Relaxed surfaces of N9Ti12Zn8 (P-3)

Miller indices refer to the conventional cell with roughly a = 5.2 Å, c = 14.6 Å. A slab's termination, or an adsorbate's site, needn't be the most stable one. Unless it was free, the lattice is the bulk crystal's, which may come from another functional.

A (0001) slab (N9Ti12Zn8), relaxed in r2SCAN:
29
Lattice="5.1738 0 0 -2.5869 4.4807 0 0 0 27.9603" pbc="T T F"
Zn 2.587 1.494 7.454
Zn 0.024 1.493 8.138
Zn -1.306 3.713 8.138
Zn 1.282 3.755 8.138
Ti 2.587 1.494 10.308
Ti 0 0 10.418
Ti 0 2.987 10.416
N 1.729 0.008 11.518
N 4.303 1.493 11.518
N 1.729 2.98 11.518
Ti 3.443 0.009 12.722
Ti 0.873 1.494 12.722
Ti 3.445 2.978 12.722
N 0 0 13.98
N 2.587 1.494 13.98
N 0 2.987 13.98
Ti -0.858 1.503 15.238
Ti 1.714 2.986 15.238
Ti -0.856 4.472 15.238
N 0.858 1.501 16.442
N -1.716 2.987 16.442
N 0.858 4.473 16.442
Ti 0 0 17.542
Ti 2.587 1.494 17.545
Ti 0 2.987 17.653
Zn 1.305 0.726 19.822
Zn 3.893 0.768 19.822
Zn 2.563 2.987 19.822
Zn 0 2.987 20.506
